Relaxed surfaces of SiHfS2Ti (P4/nmm)

Miller indices refer to the conventional cell with roughly a = 3.5 Å, c = 13.6 Å. A slab's termination, or an adsorbate's site, needn't be the most stable one. Unless it was free, the lattice is the bulk crystal's, which may come from another functional.

A (001) slab (4 Hf, 8 S, 4 Si and 4 Ti atoms), relaxed in r2SCAN with the first 10 atoms held:
20
Lattice="3.458 0 0 0 6.9215 0 0 0 26.4932" pbc="T T F"
S 0.865 0.843 6.154
S 0.865 4.303 6.154
Ti 2.594 2.573 6.747
Ti 2.594 6.034 6.747
Ti 0.865 0.85 8.672
Ti 0.865 4.311 8.672
S 2.594 2.581 9.108
S 2.594 6.042 9.108
S 0.865 0.848 11.416
S 0.865 4.309 11.416
Hf 2.594 2.578 12.443
Hf 2.594 6.039 12.443
Si 2.594 0.847 14.567
Si 0.865 2.577 14.569
Si 2.594 4.308 14.567
Si 0.865 6.038 14.569
Hf 0.865 0.846 16.711
Hf 0.865 4.307 16.711
S 2.594 2.576 17.732
S 2.594 6.037 17.732

A (001) slab with H added as an adsorbate (1 H, 8 Hf, 16 S, 8 Si and 8 Ti atoms, net moment 0.1 μB), relaxed in r2SCAN with the first 20 atoms held:
41
Lattice="6.916 0 0 0 6.9215 0 0 0 26.4932" pbc="T T F"
S 2.594 2.577 6.247
S 6.052 2.577 6.247
S 2.594 6.037 6.247
S 6.052 6.037 6.247
Hf 0.865 0.846 7.267
Hf 4.323 0.846 7.267
Hf 0.865 4.307 7.267
Hf 4.323 4.307 7.267
Si 2.594 0.847 9.411
Si 6.052 0.847 9.411
Si 0.865 2.577 9.409
Si 4.323 2.577 9.409
Si 2.594 4.308 9.411
Si 6.052 4.308 9.411
Si 0.865 6.038 9.409
Si 4.323 6.038 9.409
Hf 2.594 2.578 11.534
Hf 6.052 2.578 11.534
Hf 2.594 6.039 11.534
Hf 6.052 6.039 11.534
S 0.877 0.846 12.562
S 4.31 0.846 12.562
S 0.857 4.31 12.56
S 4.33 4.31 12.56
S 6.052 2.515 14.843
S 2.594 2.652 14.882
S 2.594 5.977 14.916
S 6.052 6.11 14.87
Ti 0.965 0.851 15.291
Ti 4.222 0.851 15.291
Ti 0.747 4.316 15.295
Ti 4.44 4.316 15.295
Ti 2.594 2.463 17.247
Ti 6.052 2.646 17.223
Ti 6.052 5.918 17.24
Ti 2.594 6.16 17.429
S 0.787 0.849 17.794
S 4.4 0.849 17.794
S 0.903 4.27 17.786
S 4.284 4.27 17.786
H 2.594 6.076 19.146

A (001) slab with CO added as an adsorbate (1 C, 8 Hf, 1 O, 16 S, 8 Si and 8 Ti atoms, net moment 1.3 μB), relaxed in r2SCAN with the first 20 atoms held:
42
Lattice="6.916 0 0 0 6.9215 0 0 0 26.4932" pbc="T T F"
S 2.594 2.577 6.247
S 6.052 2.577 6.247
S 2.594 6.037 6.247
S 6.052 6.037 6.247
Hf 0.865 0.846 7.267
Hf 4.323 0.846 7.267
Hf 0.865 4.307 7.267
Hf 4.323 4.307 7.267
Si 2.594 0.847 9.411
Si 6.052 0.847 9.411
Si 0.865 2.577 9.409
Si 4.323 2.577 9.409
Si 2.594 4.308 9.411
Si 6.052 4.308 9.411
Si 0.865 6.038 9.409
Si 4.323 6.038 9.409
Hf 2.594 2.578 11.534
Hf 6.052 2.578 11.534
Hf 2.594 6.039 11.534
Hf 6.052 6.039 11.534
S 0.866 0.85 12.561
S 4.321 0.85 12.562
S 0.867 4.307 12.562
S 4.32 4.306 12.562
S 2.592 2.577 14.887
S 6.053 2.581 14.856
S 2.596 6.041 14.855
S 6.05 6.037 14.855
Ti 0.892 0.876 15.303
Ti 4.295 0.881 15.305
Ti 0.899 4.281 15.307
Ti 4.289 4.276 15.309
Ti 6.047 2.579 17.221
Ti 2.594 6.032 17.221
Ti 6.049 6.034 17.226
Ti 2.597 2.582 17.393
S 0.843 0.826 17.782
S 4.342 0.824 17.785
S 0.842 4.327 17.787
S 4.343 4.328 17.79
C 2.592 2.576 19.49
O 2.588 2.572 20.63
